Relaxed structures: amorphous SiO2/HfO2 with an oxide layer of 50% Ba and 50% Zr

Each slab has the added oxide between SiO2 below and HfO2 above. Learned potentials melted, quenched and relaxed it. DFT then relaxed only its middle, for up to 12 steps.

A slab (Ba4Hf24O108Si24Zr4), relaxed in r2SCAN:
164
Lattice="10.5 0 0 0 10.5 0 0 0 29" pbc="T T F"
O 4.651 5.591 5.026
O 7.371 4.934 5.053
O 6.246 7.569 5.24
O 1.428 1.684 5.301
O 9.384 2.866 5.295
O 2.756 3.813 5.262
Si 6.162 5.963 5.543
O 9.777 0.232 5.565
O 4.251 1.66 5.727
Si 3.29 5.213 5.844
Si 10.389 1.69 5.869
Si 2.782 2.344 5.949
O 6.855 2.518 5.905
Si 8.045 3.649 5.882
O 2.093 6.323 5.856
O 6.211 10.37 5.866
O 8.3 8.687 6.013
O 0.492 8.458 6.204
Si 6.706 8.83 6.186
Si 5.757 1.38 6.341
Si 9.676 9.382 6.449
Si 1.117 7.121 6.895
O 6.214 5.723 7.148
O 8.59 4.231 7.322
O 3.717 4.89 7.374
O 10.267 6.33 7.381
O 10.495 1.789 7.501
O 2.528 2.356 7.568
O 6.161 8.542 7.683
O 5.701 1.542 7.953
O 9.468 9.701 8.02
Si 9.78 4.975 8.147
O 0.676 4.146 8.185
Si 5.046 5.304 8.18
O 2.06 7.514 8.166
Si 1.121 2.605 8.342
O 5.268 3.994 9.121
O 5.281 6.545 9.235
Si 6.23 7.919 9.163
Si 5.926 2.434 9.319
O 7.873 7.848 9.412
Si 9.144 8.919 9.401
O 7.459 2.634 9.598
O 9.481 5.392 9.711
Si 1.616 7.716 9.733
O 0.08 8.261 9.838
O 1.242 2.155 9.86
O 5.483 8.782 10.294
O 2.782 8.542 10.447
O 8.708 10.093 10.37
O 1.474 6.242 10.472
O 5.131 1.955 10.684
Si 0.055 5.628 10.978
O 9.504 1.919 11.297
Si 0.503 2.489 11.252
Si 4.186 8.656 11.306
O 0.365 4.097 11.433
Ba 7.842 3.996 11.51
Si 8.83 0.47 11.693
Ba 3.892 4.355 11.931
O 9.828 6.395 12.178
O 4.297 7.279 12.194
O 4.224 9.979 12.178
O 7.357 0.622 12.357
O 1.442 1.879 12.358
Zr 5.323 1.13 12.623
O 9.653 10.3 12.862
O 6.05 3.011 13.175
O 3.636 1.926 13.635
O 5.399 5.493 13.716
Si 2.071 2.33 13.784
O 2.003 3.967 13.836
Si 9.444 6.642 13.841
Si 4.548 6.868 13.809
O 8.211 5.613 14.007
O 8.865 8.121 14.153
Zr 8.167 9.989 14.262
O 5.945 0.104 14.427
O 8.616 2.995 14.395
O 3.115 6.607 14.474
O 5.448 8.027 14.457
Zr 6.93 4.183 14.603
O 0.257 6.386 14.731
O 1.29 1.675 15.017
Hf 1.878 5.26 15.421
Si 5.523 9.325 15.416
O 9.273 0.388 15.52
Hf 9.903 2.314 15.69
O 3.505 4.331 16.206
O 6.994 9.224 16.165
O 4.177 9.602 16.216
Ba 3.988 1.71 16.32
O 0.493 3.976 16.276
O 6.725 3.685 16.457
Ba 0.383 9.121 16.811
O 9.508 2.389 17.654
O 2.224 0.302 17.942
O 1.789 5.547 17.91
O 2.382 8.027 17.851
O 5.569 0.359 18.084
O 5.506 5.584 18.105
O 8.913 10.262 18.135
Zr 3.664 4.524 18.182
O 8.92 5.103 18.22
O 5.417 8.265 18.184
Hf 7.114 9.469 18.256
Hf 0.3 4.022 18.379
Hf 7.028 4.2 18.382
Hf 3.72 9.378 18.359
O 2.275 3.029 18.553
O 5.048 3.076 18.68
O 0.04 7.744 19.163
O 7.502 7.834 19.407
Hf 9.118 1.257 19.476
O 7.442 2.573 19.49
Hf 1.906 6.942 19.505
Hf 1.839 1.334 19.626
Hf 5.458 6.892 19.646
Hf 5.664 1.485 19.7
Hf 9.053 6.561 19.669
O 0.155 2.613 19.83
O 3.668 5.53 20.012
O 3.674 8.08 19.995
O 0.279 0.123 20.112
O 7.217 0.104 20.094
O 3.768 0.431 20.056
O 0.311 5.356 20.088
O 7.128 5.401 20.129
O 5.485 1.339 21.749
O 8.994 1.342 21.747
O 8.992 6.593 21.749
O 1.991 1.341 21.755
O 1.991 6.589 21.751
O 5.488 6.59 21.751
O 1.989 4.067 21.945
O 5.486 4.069 21.94
O 8.988 4.07 21.942
O 1.991 9.316 21.943
O 5.487 9.318 21.947
O 8.991 9.322 21.943
Hf 0.238 5.187 22.235
Hf 3.737 5.188 22.236
Hf 7.237 5.187 22.234
Hf 0.242 10.438 22.236
Hf 3.739 10.437 22.24
Hf 7.239 10.436 22.234
Hf 1.988 2.603 23.337
Hf 5.487 2.602 23.33
Hf 8.988 2.601 23.329
Hf 1.989 7.852 23.334
Hf 5.489 7.851 23.335
Hf 8.99 7.854 23.331
O 0.239 1.313 23.706
O 3.74 1.313 23.709
O 7.24 1.312 23.7
O 0.239 6.564 23.703
O 3.738 6.562 23.706
O 7.24 6.563 23.703
O 0.236 3.753 23.76
O 3.739 3.755 23.762
O 7.236 3.752 23.756
O 0.239 9.005 23.761
O 3.737 9.004 23.767
O 7.239 9.003 23.76

A slab (Ba4Hf24O108Si24Zr4), relaxed in r2SCAN:
164
Lattice="10.5 0 0 0 10.5 0 0 0 30" pbc="T T F"
O 0.847 8.879 5.382
O 0.932 1.259 5.598
O 0.265 6.257 5.709
O 2.784 7.264 5.724
Si 1.23 7.497 6.152
Si 0.783 10.255 6.233
O 1.045 3.868 6.303
O 5.348 8.243 6.334
O 8.918 4.305 6.371
O 4.71 5.647 6.462
Si 10.377 4.962 6.616
Si 4.135 7.156 6.581
Si 1.398 2.364 6.727
O 9.794 10.191 6.83
O 8.168 1.87 6.953
O 2.973 2.084 7.028
O 4.761 0.127 7.119
O 6.418 3.913 7.149
Si 7.937 3.423 7.326
O 7.31 9.97 7.334
O 2.071 10.156 7.252
Si 5.804 9.42 7.403
Si 8.584 0.428 7.577
Si 3.33 0.616 7.658
Si 5.347 4.935 7.778
O 1.03 7.616 7.782
O 0.608 2.029 8.108
O 3.703 7.353 8.14
O 10.328 5.417 8.178
O 4.253 4.157 8.687
O 5.888 6.121 8.8
O 8.192 3.64 8.899
Si 0.256 6.779 8.947
O 5.713 8.797 8.906
O 9.165 0.664 9.098
Si 4.938 7.411 9.197
O 3.46 0.611 9.265
Si 10.458 1.627 9.508
O 9.982 7.956 9.751
O 2.33 3.137 10.23
O 1.007 5.779 10.171
O 10.303 3.063 10.323
Si 4.369 3.725 10.274
O 6.015 3.706 10.315
O 1.065 0.834 10.376
Si 7.546 3.335 10.351
Si 2.653 1.345 10.519
Si 1.038 4.144 10.736
O 4.511 7.357 10.742
O 8.006 9.667 10.832
O 7.774 1.866 11.02
O 4.259 2.232 11.03
O 8.035 7.073 10.968
Si 8.988 8.387 11.009
O 3.922 4.896 11.286
O 8.219 4.397 11.38
O 5.782 0.244 11.748
Si 7.385 0.401 11.694
O 3.035 0.491 11.901
Si 7.718 5.833 11.911
Si 4.605 6.225 11.928
O 6.163 5.894 12.247
Si 4.515 1.11 12.303
O 0.952 4.336 12.314
O 9.799 8.606 12.387
Ba 1.26 6.884 12.98
O 8.054 0.443 13.166
O 8.671 5.946 13.241
O 3.814 6.653 13.225
Ba 9.626 2.771 13.368
O 4.633 1.538 13.804
Zr 9.419 9.74 14.216
O 0.195 0.592 14.262
Si 7.907 6.334 14.624
O 7.615 7.91 14.73
O 6.692 5.262 14.834
O 2.456 8.567 15.094
O 10.307 8.222 15.384
Ba 3.098 0.618 15.642
Ba 4.361 6.891 15.683
O 8.375 2.803 15.777
O 8.865 5.994 15.923
O 8.403 10.036 16.119
Si 1.257 8.365 16.164
Zr 7.171 1.169 16.498
Zr 7.477 4.424 16.53
Zr 8.301 8.021 16.814
O 6.056 3.003 16.948
O 5.675 10.414 16.854
O 1.533 6.966 16.959
O 1.177 9.757 17.028
O 6.612 6.693 17.058
O 9.665 7.826 18.375
O 7.373 1.246 18.486
O 2.099 1.498 18.589
O 2.066 4.708 18.644
O 7.381 4.718 18.594
O 7.287 8.528 18.593
O 10.048 4.746 18.725
O 4.676 8.286 18.746
O 10.065 1.426 18.798
O 4.857 4.898 18.767
O 4.835 1.388 18.892
Hf 0.885 6.484 18.873
Hf 5.996 3.102 19.048
Hf 6.024 6.62 19.02
Hf 5.909 10.072 18.98
Hf 0.934 10.298 18.961
Hf 0.848 3.117 19.17
O 1.643 8.383 19.16
Hf 8.643 1.281 20.238
Hf 3.417 4.848 20.249
Hf 8.713 4.826 20.237
Hf 8.693 8.315 20.202
Hf 3.412 1.408 20.295
Hf 3.301 8.333 20.312
O 7.523 3.012 20.41
O 2.271 6.487 20.443
O 7.513 6.591 20.365
O 7.472 10.112 20.441
O 2.289 10.252 20.493
O 2.238 3.102 20.62
O 10.025 9.978 20.552
O 10.039 3.125 20.749
O 4.779 3.153 20.723
O 4.763 6.604 20.729
O 10.033 6.591 20.664
O 4.758 10.047 20.698
O 3.64 1.343 22.374
O 8.887 1.341 22.37
O 3.635 4.835 22.376
O 8.884 4.835 22.377
O 3.639 8.334 22.377
O 8.887 8.332 22.375
O 0.913 1.337 22.57
O 6.164 1.336 22.566
O 0.91 4.836 22.579
O 6.162 4.835 22.573
O 0.913 8.334 22.573
O 6.163 8.335 22.57
Hf 5.047 3.085 22.858
Hf 10.298 3.086 22.863
Hf 5.048 6.583 22.86
Hf 10.298 6.585 22.866
Hf 5.051 10.086 22.859
Hf 10.301 10.086 22.857
Hf 2.385 1.336 23.958
Hf 7.635 1.336 23.954
Hf 2.384 4.834 23.962
Hf 7.633 4.834 23.961
Hf 2.384 8.334 23.961
Hf 7.633 8.334 23.958
O 3.676 3.085 24.332
O 8.927 3.084 24.334
O 3.675 6.585 24.331
O 8.925 6.585 24.336
O 3.678 10.088 24.329
O 8.927 10.088 24.324
O 1.235 3.084 24.39
O 6.485 3.084 24.383
O 1.235 6.588 24.393
O 6.485 6.586 24.386
O 1.238 10.086 24.384
O 6.488 10.087 24.384
